Relaxed point defects in Ba3Pt2Bi3 (Cmcm)

Each is one defect in a periodic cell, named by the atoms that it adds and removes. Nearby atoms may have rearranged, and its site needn't be the most stable one. Unless it was free, the lattice is the bulk crystal's, which may come from another functional.

One interstitial H atom (Ba18Bi18HPt12), relaxed in r2SCAN+rVV10 with the lattice free:
49
Lattice="7.3399 -6.1347 -0.0339 14.6798 0 0 29.3596 0.0908 16.6417" pbc="T T T"
Bi 7.297 -4.358 0.514
Bi 12.294 -4.358 0.514
Bi 17.135 -4.416 0.531
Pt 9.795 -3.606 1.67
Pt 14.711 -3.629 1.672
Pt 19.559 -3.629 1.672
Ba 7.327 -0.962 1.818
Ba 12.263 -0.962 1.818
Ba 17.135 -1.043 1.774
H 24.475 -4.762 2.816
Ba 17.135 -4.46 4.154
Ba 22.042 -4.443 4.157
Ba 26.908 -4.443 4.157
Bi 14.692 -2.064 4.153
Bi 19.578 -2.064 4.153
Bi 24.475 -1.981 4.191
Ba 17.135 -0.92 6.493
Ba 22.014 -0.91 6.51
Ba 26.936 -0.91 6.51
Pt 19.583 -3.574 6.645
Pt 24.475 -3.559 6.643
Pt 29.367 -3.574 6.645
Bi 22.031 -4.316 7.762
Bi 26.919 -4.316 7.762
Bi 31.815 -4.325 7.761
Bi 19.579 -1.651 8.86
Bi 29.371 -1.651 8.86
Bi 24.475 -1.634 8.868
Pt 22.03 -2.393 9.985
Pt 26.92 -2.393 9.985
Pt 31.815 -2.399 9.975
Ba 29.366 -5.055 10.114
Ba 34.264 -5.055 10.114
Ba 24.475 -5.041 10.11
Bi 26.925 -3.923 12.465
Bi 31.815 -3.942 12.457
Bi 36.705 -3.923 12.465
Ba 24.475 -1.535 12.496
Ba 29.382 -1.528 12.455
Ba 34.247 -1.528 12.455
Ba 34.245 -5.082 14.798
Ba 39.155 -5.073 14.814
Ba 44.064 -5.082 14.798
Pt 31.815 -2.426 14.941
Pt 36.692 -2.428 14.934
Pt 41.618 -2.428 14.934
Bi 34.26 -1.664 16.06
Bi 39.155 -1.724 16.106
Bi 44.05 -1.664 16.06
